Relaxed structures: ZrSe2Br2

In ZrSe2Br2, one Zr atom in 10 was replaced by Nb or Hf. All runs used one cell of 50 atoms, in which the atoms and the lattice relaxed.

ZrSe2Br2 (C2/m), relaxed in r2SCAN+rVV10 (our DFT code):
{"group": "C2/m", "cell": {"a": 6.765, "b": 12.476, "c": 7.012, "beta": 111.66}, "sites": [["Br", "8j", 0.228, 0.2114, 0.7569], ["Se", "4i", 0.1363, 0, 0.3289], ["Se", "4i", 0.1661, 0.5, 0.8815], ["Zr", "4g", 0, 0.1412, 0]]}

Nb substituting for Zr in ZrSe2Br2 (C2/m), 1 in 10, spin-polarized, relaxed in HSE06+D3 (VASP):
{"group": "C2", "cell": {"a": 20.156, "b": 12.361, "c": 11.554, "beta": 102.68}, "sites": [["Br", "4c", 0.0018, 0.1912, 0.2315], ["Br", "4c", 0.0021, 0.6069, 0.226], ["Br", "4c", 0.0967, 0.6869, 0.5709], ["Br", "4c", 0.0979, 0.1109, 0.5694], ["Br", "4c", 0.1002, 0.683, 0.0315], ["Br", "4c", 0.1012, 0.1149, 0.0319], ["Br", "4c", 0.1972, 0.6124, 0.369], ["Br", "4c", 0.1974, 0.1881, 0.3681], ["Br", "4c", 0.2025, 0.1873, 0.8325], ["Br", "4c", 0.2027, 0.6125, 0.8327], ["Nb", "2a", 0, 0.5338, 0], ["Se", "4c", 0.0088, 0.8989, 0.6661], ["Se", "4c", 0.0103, 0.8998, 0.8667], ["Se", "4c", 0.0906, 0.4051, 0.1361], ["Se", "4c", 0.0908, 0.4047, 0.9379], ["Se", "4c", 0.1091, 0.4, 0.4652], ["Se", "4c", 0.1115, 0.3996, 0.6659], ["Se", "4c", 0.1883, 0.8995, 0.7394], ["Se", "4c", 0.1891, 0.8994, 0.9397], ["Se", "4c", 0.2092, 0.8996, 0.2639], ["Se", "4c", 0.2114, 0.8999, 0.4646], ["Zr", "2a", 0, 0.267, 0], ["Zr", "4c", 0.0991, 0.0415, 0.8021], ["Zr", "4c", 0.0992, 0.7578, 0.8032], ["Zr", "4c", 0.2, 0.2582, 0.6005], ["Zr", "4c", 0.2001, 0.5414, 0.6011]]}

Nb substituting for Zr in ZrSe2Br2 (C2/m), 1 in 10, spin-polarized, relaxed in rVV10 (our DFT code):
{"group": "C2", "cell": {"a": 19.993, "b": 12.568, "c": 11.431, "beta": 104.89}, "sites": [["Br", "4c", 0.0032, 0.1924, 0.2396], ["Br", "4c", 0.0033, 0.6051, 0.2345], ["Br", "4c", 0.0954, 0.6883, 0.5624], ["Br", "4c", 0.0965, 0.1098, 0.5611], ["Br", "4c", 0.1013, 0.6844, 0.0389], ["Br", "4c", 0.1027, 0.1131, 0.0395], ["Br", "4c", 0.1959, 0.6109, 0.3612], ["Br", "4c", 0.196, 0.1901, 0.3598], ["Br", "4c", 0.2039, 0.189, 0.8403], ["Br", "4c", 0.2042, 0.6113, 0.8405], ["Nb", "2a", 0, 0.5322, 0], ["Se", "4c", 0.0047, 0.899, 0.6548], ["Se", "4c", 0.0074, 0.8998, 0.8643], ["Se", "4c", 0.0943, 0.4041, 0.9399], ["Se", "4c", 0.0952, 0.4045, 0.1466], ["Se", "4c", 0.1049, 0.4003, 0.4552], ["Se", "4c", 0.1091, 0.3998, 0.6646], ["Se", "4c", 0.1911, 0.8998, 0.7404], ["Se", "4c", 0.1931, 0.8994, 0.9494], ["Se", "4c", 0.2046, 0.8996, 0.2535], ["Se", "4c", 0.2086, 0.9, 0.4634], ["Zr", "2a", 0, 0.2675, 0], ["Zr", "4c", 0.099, 0.0414, 0.8018], ["Zr", "4c", 0.0992, 0.7584, 0.8025], ["Zr", "4c", 0.2, 0.2587, 0.6004], ["Zr", "4c", 0.2003, 0.5411, 0.6012]]}

Nb substituting for Zr in ZrSe2Br2 (C2/m), 1 in 10, spin-polarized, relaxed in r2SCAN+D3(BJ) (our DFT code):
{"group": "C2", "cell": {"a": 19.938, "b": 12.411, "c": 11.419, "beta": 104.18}, "sites": [["Br", "4c", 0.0027, 0.1919, 0.2364], ["Br", "4c", 0.0028, 0.6058, 0.2312], ["Br", "4c", 0.0959, 0.6877, 0.5657], ["Br", "4c", 0.097, 0.1104, 0.5644], ["Br", "4c", 0.1009, 0.6837, 0.036], ["Br", "4c", 0.102, 0.1139, 0.0365], ["Br", "4c", 0.1964, 0.6116, 0.3642], ["Br", "4c", 0.1965, 0.1892, 0.3631], ["Br", "4c", 0.2034, 0.1882, 0.8373], ["Br", "4c", 0.2038, 0.612, 0.8374], ["Nb", "2a", 0, 0.5328, 0], ["Se", "4c", 0.0062, 0.8989, 0.6597], ["Se", "4c", 0.0085, 0.8998, 0.8643], ["Se", "4c", 0.0931, 0.4042, 0.9402], ["Se", "4c", 0.0935, 0.4047, 0.1422], ["Se", "4c", 0.1065, 0.4002, 0.4595], ["Se", "4c", 0.11, 0.3998, 0.6642], ["Se", "4c", 0.19, 0.8997, 0.741], ["Se", "4c", 0.1916, 0.8994, 0.9452], ["Se", "4c", 0.2063, 0.8996, 0.2579], ["Se", "4c", 0.2097, 0.9, 0.4628], ["Zr", "2a", 0, 0.2672, 0], ["Zr", "4c", 0.099, 0.0417, 0.8019], ["Zr", "4c", 0.0992, 0.7578, 0.8029], ["Zr", "4c", 0.2, 0.2583, 0.6005], ["Zr", "4c", 0.2003, 0.5416, 0.6012]]}

Nb substituting for Zr in ZrSe2Br2 (C2/m), 1 in 10, spin-polarized, relaxed in r2SCAN+rVV10 (our DFT code):
{"group": "C2", "cell": {"a": 19.928, "b": 12.411, "c": 11.401, "beta": 104.24}, "sites": [["Br", "4c", 0.0027, 0.1919, 0.2369], ["Br", "4c", 0.0028, 0.6057, 0.2316], ["Br", "4c", 0.0959, 0.6878, 0.5652], ["Br", "4c", 0.097, 0.1103, 0.564], ["Br", "4c", 0.1009, 0.6837, 0.0364], ["Br", "4c", 0.1021, 0.1138, 0.0369], ["Br", "4c", 0.1964, 0.6115, 0.3638], ["Br", "4c", 0.1964, 0.1893, 0.3627], ["Br", "4c", 0.2034, 0.1883, 0.8377], ["Br", "4c", 0.2038, 0.6119, 0.8379], ["Nb", "2a", 0, 0.5328, 0], ["Se", "4c", 0.0061, 0.8989, 0.6591], ["Se", "4c", 0.0084, 0.8998, 0.8643], ["Se", "4c", 0.0932, 0.4043, 0.9401], ["Se", "4c", 0.0936, 0.4047, 0.1427], ["Se", "4c", 0.1064, 0.4002, 0.459], ["Se", "4c", 0.11, 0.3998, 0.6643], ["Se", "4c", 0.1901, 0.8997, 0.7409], ["Se", "4c", 0.1917, 0.8994, 0.9458], ["Se", "4c", 0.2062, 0.8996, 0.2574], ["Se", "4c", 0.2096, 0.9, 0.4629], ["Zr", "2a", 0, 0.2672, 0], ["Zr", "4c", 0.099, 0.0417, 0.8019], ["Zr", "4c", 0.0992, 0.7579, 0.8028], ["Zr", "4c", 0.2, 0.2583, 0.6005], ["Zr", "4c", 0.2003, 0.5415, 0.6012]]}

Hf substituting for Zr in ZrSe2Br2 (C2/m), 1 in 10, relaxed in HSE06+D3 (VASP):
{"group": "C2", "cell": {"a": 20.175, "b": 12.413, "c": 11.572, "beta": 102.72}, "sites": [["Br", "4c", 0.0021, 0.1881, 0.2315], ["Br", "4c", 0.0024, 0.6118, 0.2299], ["Br", "4c", 0.0975, 0.6875, 0.5689], ["Br", "4c", 0.098, 0.1119, 0.5687], ["Br", "4c", 0.101, 0.6863, 0.0315], ["Br", "4c", 0.1022, 0.1132, 0.0316], ["Br", "4c", 0.1976, 0.6122, 0.3687], ["Br", "4c", 0.198, 0.1878, 0.3685], ["Br", "4c", 0.202, 0.6123, 0.8318], ["Br", "4c", 0.2024, 0.1874, 0.8316], ["Hf", "2a", 0, 0.5407, 0], ["Se", "4c", 0.0094, 0.9, 0.6645], ["Se", "4c", 0.0111, 0.9002, 0.8648], ["Se", "4c", 0.0884, 0.4013, 0.9353], ["Se", "4c", 0.0902, 0.4013, 0.136], ["Se", "4c", 0.1096, 0.3998, 0.4643], ["Se", "4c", 0.1113, 0.3997, 0.6647], ["Se", "4c", 0.1886, 0.8998, 0.7365], ["Se", "4c", 0.19, 0.8995, 0.9367], ["Se", "4c", 0.2096, 0.9, 0.264], ["Se", "4c", 0.2114, 0.9, 0.4643], ["Zr", "2a", 0, 0.2598, 0], ["Zr", "4c", 0.0996, 0.7587, 0.8003], ["Zr", "4c", 0.0999, 0.0413, 0.8004], ["Zr", "4c", 0.1999, 0.5411, 0.6002], ["Zr", "4c", 0.2001, 0.2587, 0.6001]]}

Hf substituting for Zr in ZrSe2Br2 (C2/m), 1 in 10, relaxed in rVV10 (our DFT code):
{"group": "C2", "cell": {"a": 20.027, "b": 12.627, "c": 11.419, "beta": 104.97}, "sites": [["Br", "4c", 0.0034, 0.1894, 0.2399], ["Br", "4c", 0.0036, 0.6105, 0.2387], ["Br", "4c", 0.0963, 0.689, 0.5603], ["Br", "4c", 0.0966, 0.1106, 0.5602], ["Br", "4c", 0.1026, 0.6879, 0.0398], ["Br", "4c", 0.1035, 0.1116, 0.04], ["Br", "4c", 0.1964, 0.6107, 0.3602], ["Br", "4c", 0.1966, 0.1892, 0.3601], ["Br", "4c", 0.2033, 0.6108, 0.84], ["Br", "4c", 0.2037, 0.1889, 0.84], ["Hf", "2a", 0, 0.5404, 0], ["Se", "4c", 0.0054, 0.9, 0.6535], ["Se", "4c", 0.0085, 0.9002, 0.8632], ["Se", "4c", 0.0912, 0.4011, 0.9368], ["Se", "4c", 0.0943, 0.401, 0.147], ["Se", "4c", 0.1055, 0.3998, 0.4534], ["Se", "4c", 0.1086, 0.3997, 0.6632], ["Se", "4c", 0.1914, 0.8999, 0.7378], ["Se", "4c", 0.1942, 0.8996, 0.9473], ["Se", "4c", 0.2055, 0.9, 0.2532], ["Se", "4c", 0.2086, 0.9, 0.4629], ["Zr", "2a", 0, 0.26, 0], ["Zr", "4c", 0.0998, 0.7591, 0.8001], ["Zr", "4c", 0.0999, 0.0409, 0.8003], ["Zr", "4c", 0.2, 0.5407, 0.6001], ["Zr", "4c", 0.2001, 0.259, 0.6]]}

Hf substituting for Zr in ZrSe2Br2 (C2/m), 1 in 10, relaxed in r2SCAN+D3(BJ) (our DFT code):
{"group": "C2", "cell": {"a": 19.967, "b": 12.469, "c": 11.409, "beta": 104.27}, "sites": [["Br", "4c", 0.0029, 0.1888, 0.2367], ["Br", "4c", 0.0031, 0.6111, 0.2353], ["Br", "4c", 0.0967, 0.6883, 0.5636], ["Br", "4c", 0.0971, 0.1112, 0.5634], ["Br", "4c", 0.1019, 0.6871, 0.0367], ["Br", "4c", 0.1031, 0.1123, 0.0368], ["Br", "4c", 0.1969, 0.6114, 0.3634], ["Br", "4c", 0.1971, 0.1885, 0.3632], ["Br", "4c", 0.2029, 0.6115, 0.837], ["Br", "4c", 0.2032, 0.1882, 0.8369], ["Hf", "2a", 0, 0.5407, 0], ["Se", "4c", 0.0069, 0.9, 0.6579], ["Se", "4c", 0.0094, 0.9002, 0.8627], ["Se", "4c", 0.0901, 0.4012, 0.9373], ["Se", "4c", 0.0927, 0.4012, 0.1425], ["Se", "4c", 0.1071, 0.3999, 0.4578], ["Se", "4c", 0.1097, 0.3997, 0.6627], ["Se", "4c", 0.1903, 0.8998, 0.7383], ["Se", "4c", 0.1926, 0.8996, 0.943], ["Se", "4c", 0.207, 0.9, 0.2575], ["Se", "4c", 0.2096, 0.9, 0.4624], ["Zr", "2a", 0, 0.2597, 0], ["Zr", "4c", 0.0997, 0.7587, 0.8002], ["Zr", "4c", 0.0999, 0.0413, 0.8003], ["Zr", "4c", 0.2, 0.5411, 0.6002], ["Zr", "4c", 0.2001, 0.2586, 0.6001]]}

Hf substituting for Zr in ZrSe2Br2 (C2/m), 1 in 10, relaxed in r2SCAN+rVV10 (our DFT code):
{"group": "C2", "cell": {"a": 19.952, "b": 12.467, "c": 11.392, "beta": 104.33}, "sites": [["Br", "4c", 0.003, 0.1889, 0.2371], ["Br", "4c", 0.0032, 0.611, 0.2357], ["Br", "4c", 0.0967, 0.6884, 0.5632], ["Br", "4c", 0.0971, 0.1111, 0.563], ["Br", "4c", 0.102, 0.6872, 0.0371], ["Br", "4c", 0.1031, 0.1122, 0.0372], ["Br", "4c", 0.1968, 0.6113, 0.363], ["Br", "4c", 0.197, 0.1886, 0.3628], ["Br", "4c", 0.2029, 0.6114, 0.8374], ["Br", "4c", 0.2033, 0.1883, 0.8373], ["Hf", "2a", 0, 0.5407, 0], ["Se", "4c", 0.0068, 0.9, 0.6574], ["Se", "4c", 0.0093, 0.9002, 0.8628], ["Se", "4c", 0.0902, 0.4013, 0.9372], ["Se", "4c", 0.0928, 0.4012, 0.143], ["Se", "4c", 0.1069, 0.3998, 0.4573], ["Se", "4c", 0.1095, 0.3997, 0.6628], ["Se", "4c", 0.1905, 0.8998, 0.7383], ["Se", "4c", 0.1927, 0.8996, 0.9435], ["Se", "4c", 0.2069, 0.8999, 0.2571], ["Se", "4c", 0.2095, 0.9, 0.4625], ["Zr", "2a", 0, 0.2597, 0], ["Zr", "4c", 0.0997, 0.7587, 0.8002], ["Zr", "4c", 0.0999, 0.0413, 0.8003], ["Zr", "4c", 0.1999, 0.5411, 0.6002], ["Zr", "4c", 0.2001, 0.2586, 0.6001]]}
